Relaxed surfaces of AgHf7O16 (P1)

Miller indices refer to the conventional cell with roughly a = 7.1 Å, b = 7.3 Å, c = 7.3 Å, alpha = 87.6°, beta = 119.2°, gamma = 60.8°. A slab's termination, or an adsorbate's site, needn't be the most stable one. Unless it was free, the lattice is the bulk crystal's, which may come from another functional.

A (001) slab (2 Ag, 14 Hf and 32 O atoms, net moment 0.7 μB), relaxed in r2SCAN with the first 21 atoms held:
48
Lattice="7.0249 0 0 3.4323 6.3701 0 0 0 26.4704" pbc="T T F"
O 4.239 2.689 10.983
Hf 4.535 0.65 11.191
O 7.768 4.859 11.266
Hf 6.099 3.667 11.417
Hf 2.725 4.081 11.516
Hf 0.927 0.79 11.678
O 4.559 5.006 12.107
O 6.095 1.739 12.378
O 1.969 2.432 12.487
O 3.515 0.481 12.983
O 9.54 4.886 13.487
O 6.397 4.091 13.623
O 0.815 0.6 13.835
O 4.326 2.826 14.24
Hf 4.501 4.929 14.342
Hf 2.643 1.72 14.444
Ag 7.831 5.359 14.443
Hf 6.311 2.038 14.478
O 8.111 2.837 15.088
O 6.104 6.1 15.336
O 5.545 0.349 15.437
O 7.811 4.994 7.661
O 4.348 5.779 7.745
O 6.456 1.669 7.764
O 2.4 1.827 7.898
Hf 9.521 6.031 8.438
Ag 4.17 2.916 8.469
Hf 7.743 3.002 8.481
Hf 6.151 6.101 8.502
O 4.492 0.706 9.13
O 2.558 4.035 9.323
O 5.888 4.087 9.274
O 7.488 2.366 10.35
O 2.431 0.294 10.424
O 9.86 6.222 10.564
O 3.888 4.768 16.27
O 5.997 2.804 16.391
O 2.862 2.017 16.636
O 7.701 4.967 17.038
Hf 7.973 2.939 17.203
Hf 9.553 5.904 17.347
Hf 2.862 0.029 17.386
O 0.783 0.82 17.725
Hf 4.44 3.085 17.658
O 4.565 0.927 18.149
O 2.604 4.002 18.29
O 5.515 4.714 18.529
O 6.226 3.445 18.836

A (010) slab (2 Ag, 14 Hf and 32 O atoms, net moment 2 μB), relaxed in r2SCAN with the first 21 atoms held:
48
Lattice="7.0249 0 0 -3.494 6.4022 0 0 0 26.1569" pbc="T T F"
O 4.237 2.844 10.755
O 1.028 3.682 10.916
O 6.067 0.688 11.037
Ag -2.725 5.992 11.413
O -1.016 4.931 11.516
Hf -0.806 2.802 11.571
Hf 0.97 5.745 11.779
Hf 2.568 2.563 11.923
O 2.866 4.776 12.308
O 3.787 1.017 12.7
O 0.708 1.811 12.684
O -1.562 3.126 13.457
O 0.795 4.905 13.71
O -2.445 5.702 13.999
O 2.564 2.779 14.066
O 6 0.539 14.534
Hf 2.78 4.849 14.531
Hf 1.004 1.283 14.665
Hf 4.421 1.788 14.706
Hf -0.888 4.704 14.816
O 2.897 0.448 15.284
O 1.752 5.38 7.461
O 0.692 0.678 7.853
O 4.355 1.544 7.948
O -1.166 4.891 8.229
O 2.287 2.746 8.48
Hf 2.53 0.64 8.619
Hf 5.967 0.534 8.778
Hf 4.357 3.458 8.793
Hf 0.803 4.12 8.856
O -0.701 2.649 9.293
O 3.066 4.993 9.268
O 0.645 6.036 9.731
O 1.935 1.013 10.521
O -0.063 2.882 15.42
O 4.271 3.777 15.702
O 1.942 5.107 16.485
O 4.651 1.477 16.742
O 0.851 0.684 16.765
O -0.809 4.825 17.049
Hf 2.909 0.585 17.429
Ag 0.837 3.664 17.548
Hf 4.583 3.513 17.706
Hf 6.132 0.202 17.854
O 2.609 2.582 17.921
O -0.706 2.494 18.409
O 3.813 5.132 18.575
O 4.312 0.021 18.745

A (10-1) slab (4 Ag, 28 Hf and 64 O atoms, net moment 3 μB), relaxed in r2SCAN with the first 38 atoms held:
96
Lattice="7.258 0 0 -0.1511 12.6066 0 0 0 26.7122" pbc="T T F"
O 2.547 3.622 11.437
Ag 2.481 5.658 11.411
O 6.1 9.925 11.437
Ag 6.034 11.962 11.411
Hf 0.812 2.476 11.625
Hf 4.366 8.779 11.625
Hf 4.621 2.889 11.701
Hf 0.917 9.192 11.701
Hf 6.119 5.946 11.825
Hf 2.414 12.249 11.825
O 6.504 3.778 12.254
O 2.799 10.082 12.254
O 0.887 0.645 12.571
O 3.846 1.213 12.605
O 4.441 6.949 12.571
O 0.141 7.516 12.605
O 1.982 5.486 13.356
O 5.535 11.789 13.356
O 4.393 3.642 13.666
O 0.688 9.946 13.666
O 1.115 2.926 13.753
O 4.669 9.229 13.753
O 6.177 5.767 13.976
O 2.472 12.071 13.976
O 6.241 1.648 14.325
O 2.537 7.951 14.325
Hf 4.519 0.541 14.526
Hf 6.489 3.736 14.454
Hf 0.814 6.845 14.526
Hf 2.784 10.039 14.454
Hf 1.009 0.858 14.577
Hf 4.563 7.162 14.577
Hf 2.69 3.963 14.717
Hf 6.244 10.266 14.717
O 2.871 1.804 15.209
O 6.424 8.108 15.209
O 0.804 4.917 15.45
O 4.357 11.22 15.45
O 1.911 9.346 7.623
O 4.616 0.632 7.924
O 0.724 1.212 7.881
O 2.48 3.547 8.039
O 6.022 4.397 7.969
O 0.412 6.749 8.02
O 6.062 9.89 7.986
O 4.342 7.006 8.086
O 2.432 11.847 8.386
Hf 2.647 1.432 8.545
Hf 6.114 7.895 8.583
Hf 0.661 4.747 8.685
Hf 0.754 10.62 8.695
Hf 4.397 11.206 8.693
Hf 4.211 4.551 8.772
Hf 2.522 7.883 8.824
Hf 6.277 1.485 8.901
O 6.317 12.042 9.335
O 2.538 5.747 9.352
O 4.437 2.615 9.526
O 3.835 9.363 9.566
O 0.215 3.017 9.722
O 0.612 8.818 9.671
O 2.123 1.204 10.438
O 0.282 5.519 10.48
O 5.638 7.529 10.478
O 4.011 11.915 10.52
O 4.742 4.87 10.709
O 1.117 11.102 10.69
O 2.495 7.751 11.032
O 6.173 1.397 11.06
O 3.84 5.523 15.628
O 0.12 11.84 15.58
O 5.684 3.598 16.308
O 1.944 9.967 16.31
O 4.025 8.199 16.39
O 4.968 0.868 16.561
O 0.718 1.636 16.626
O 1.08 7.179 16.671
O 2.519 3.799 16.918
O 6.14 10.175 16.969
Hf 4.35 4.831 17.524
Hf 0.925 5.214 17.523
Ag 6.007 8.117 17.471
Hf 0.753 11.219 17.538
Hf 4.671 11.696 17.457
Ag 2.614 1.902 17.554
Hf 2.39 8.372 17.637
Hf 6.275 2.117 17.676
O 6.068 6.003 17.793
O 2.586 12.367 17.845
O 2.717 6.013 18.271
O 6.355 12.484 18.329
O 4.423 2.923 18.452
O 0.091 3.64 18.462
O 1.041 9.556 18.606
O 3.786 9.992 18.589
O 4.195 8.76 18.974

A (10-1) slab (4 Ag, 28 Hf and 64 O atoms, net moment 3.9 μB), relaxed in r2SCAN with the first 38 atoms held:
96
Lattice="7.258 0 0 -0.1511 12.6066 0 0 0 26.7122" pbc="T T F"
O 2.547 3.622 11.437
Ag 2.481 5.658 11.411
O 6.1 9.925 11.437
Ag 6.034 11.962 11.411
Hf 0.812 2.476 11.625
Hf 4.366 8.779 11.625
Hf 4.621 2.889 11.701
Hf 0.917 9.192 11.701
Hf 6.119 5.946 11.825
Hf 2.414 12.249 11.825
O 6.504 3.778 12.254
O 2.799 10.082 12.254
O 0.887 0.645 12.571
O 3.846 1.213 12.605
O 4.441 6.949 12.571
O 0.141 7.516 12.605
O 1.982 5.486 13.356
O 5.535 11.789 13.356
O 4.393 3.642 13.666
O 0.688 9.946 13.666
O 1.115 2.926 13.753
O 4.669 9.229 13.753
O 6.177 5.767 13.976
O 2.472 12.071 13.976
O 6.241 1.648 14.325
O 2.537 7.951 14.325
Hf 4.519 0.541 14.526
Hf 6.489 3.736 14.454
Hf 0.814 6.845 14.526
Hf 2.784 10.039 14.454
Hf 1.009 0.858 14.577
Hf 4.563 7.162 14.577
Hf 2.69 3.963 14.717
Hf 6.244 10.266 14.717
O 2.871 1.804 15.209
O 6.424 8.108 15.209
O 0.804 4.917 15.45
O 4.357 11.22 15.45
O 4.45 0.611 7.919
O 0.566 1.629 7.924
O 2.324 9.727 7.871
O 6.167 9.798 7.901
O 2.506 3.666 8.003
O 6.021 4.554 7.952
O 0.504 6.826 7.961
O 4.345 6.946 8.124
O 2.026 12.151 8.222
Hf 2.624 1.574 8.579
Hf 0.667 4.819 8.613
Hf 6.145 7.902 8.593
Hf 3.855 11.154 8.579
Hf 4.218 4.698 8.749
Hf 0.604 10.699 8.746
Hf 2.571 7.931 8.907
Hf 6.069 1.425 8.969
O 6.28 12.055 9.307
O 2.518 5.805 9.382
O 4.396 2.636 9.494
O 0.215 2.993 9.616
O 0.66 8.812 9.617
O 4.003 9.273 9.608
O 0.238 5.447 10.43
O 3.766 11.875 10.351
O 2.086 1.258 10.45
O 5.693 7.513 10.502
O 4.744 4.865 10.701
O 1.097 11.09 10.692
O 2.495 7.767 11.038
O 6.129 1.425 11.074
O 3.845 5.518 15.623
O 0.131 11.839 15.574
O 5.698 3.591 16.31
O 1.946 9.959 16.308
O 4.039 8.182 16.408
O 4.971 0.866 16.558
O 0.726 1.63 16.62
O 1.065 7.177 16.673
O 2.522 3.788 16.909
O 6.146 10.195 16.967
Ag 2.619 1.893 17.544
Hf 4.353 4.824 17.523
Hf 0.914 5.191 17.53
Ag 6.027 8.09 17.459
Hf 0.752 11.22 17.533
Hf 4.686 11.695 17.452
Hf 2.379 8.37 17.632
Hf 6.284 2.108 17.684
O 6.082 5.951 17.804
O 2.588 12.367 17.838
O 2.707 6 18.263
O 6.364 12.498 18.33
O 4.428 2.916 18.447
O 0.125 3.6 18.474
O 1.046 9.558 18.606
O 3.782 9.996 18.589
O 4.142 8.77 19.006

A (110) slab (4 Ag, 28 Hf and 64 O atoms, net moment 2 μB), relaxed in r2SCAN with the first 38 atoms held:
96
Lattice="7.2936 0 0 -0.1107 12.6143 0 0 0 26.648" pbc="T T F"
Hf 2.066 5.841 11.474
Hf 5.975 5.977 11.544
Hf 5.657 12.148 11.474
Hf 2.273 12.284 11.544
Hf 0.183 2.874 11.748
Ag 3.756 3.075 11.652
Hf 3.774 9.181 11.748
Ag 0.054 9.382 11.652
O 1.778 1.543 12.189
O 5.369 7.85 12.189
O 0.321 4.977 12.532
O 3.912 11.284 12.532
O 5.507 2.652 12.555
O 1.805 8.959 12.555
O 6.398 0.062 13.324
O 2.696 6.369 13.324
O 3.067 3.391 13.543
O 6.658 9.699 13.543
O 5.409 5.856 13.712
O 1.707 12.163 13.712
O 0.289 2.826 13.882
O 3.88 9.133 13.882
Hf 2.009 1.607 14.322
Hf 5.6 7.914 14.322
O 3.95 0.764 14.377
O 0.248 7.071 14.377
Hf 5.743 1.702 14.483
Hf 2.041 8.009 14.483
Hf 7.168 4.872 14.592
Hf 3.466 11.179 14.592
Hf 3.696 5.029 14.674
Hf -0.006 11.336 14.674
O 5.403 3.708 15.073
O 1.701 10.015 15.073
O 0.209 0.808 15.443
O 1.728 4.776 15.392
O 3.8 7.116 15.443
O 5.319 11.083 15.392
O 3.094 2.163 7.452
O 7.068 5.411 7.74
O 5.708 1.844 7.941
O 3.476 11.457 7.9
O 4.194 4.935 8.025
O 2.111 8.138 8.008
O 0.376 11.296 7.96
O 4.743 8.755 8.111
O 0.756 2.791 8.42
Hf 5.998 3.889 8.486
Hf 2.04 10.177 8.495
Hf 4.012 0.688 8.739
Hf 5.922 10.211 8.722
Hf 0.149 0.78 8.802
Hf 2.552 3.764 8.758
Hf 0.422 6.974 8.822
Hf 3.869 6.996 8.752
O 2.068 5.757 9.178
O 5.646 12.179 9.203
O 0.161 9.071 9.259
O 2.049 0.517 9.478
O 5.692 6.725 9.584
O 4.133 2.848 9.677
O 6.526 4.189 10.376
O 2.703 10.383 10.361
O 6.823 1.333 10.62
O 3.214 7.547 10.603
O 4.127 0.531 10.826
O 1.964 3.774 10.83
O 5.488 10.108 10.772
O 0.487 6.913 10.871
O 0.375 11.612 11.149
O 4.076 5.236 11.197
O 2.518 2.24 16.2
O 6.067 8.505 16.25
O 2.762 11.853 16.438
O 6.499 5.57 16.454
O 1.563 8.038 16.615
O 5.437 1.724 16.681
O 3.858 4.907 16.733
O 0.109 11.229 16.75
Hf 5.428 3.74 17.244
Hf 1.687 10.036 17.216
Hf 2.122 3.991 17.38
Hf 5.621 10.328 17.383
Hf 3.565 0.832 17.533
Hf 7.169 7.17 17.541
Ag 0.015 1.106 17.586
Ag 3.283 7.306 17.679
O 3.66 9.566 17.68
O 0.133 3.332 17.759
O 1.496 5.854 18.098
O 4.884 12.08 18.147
O 3.788 2.965 18.321
O 0.041 9.246 18.344
O 1.763 0.716 18.471
O 5.202 7.103 18.68
O 5.899 5.982 18.952
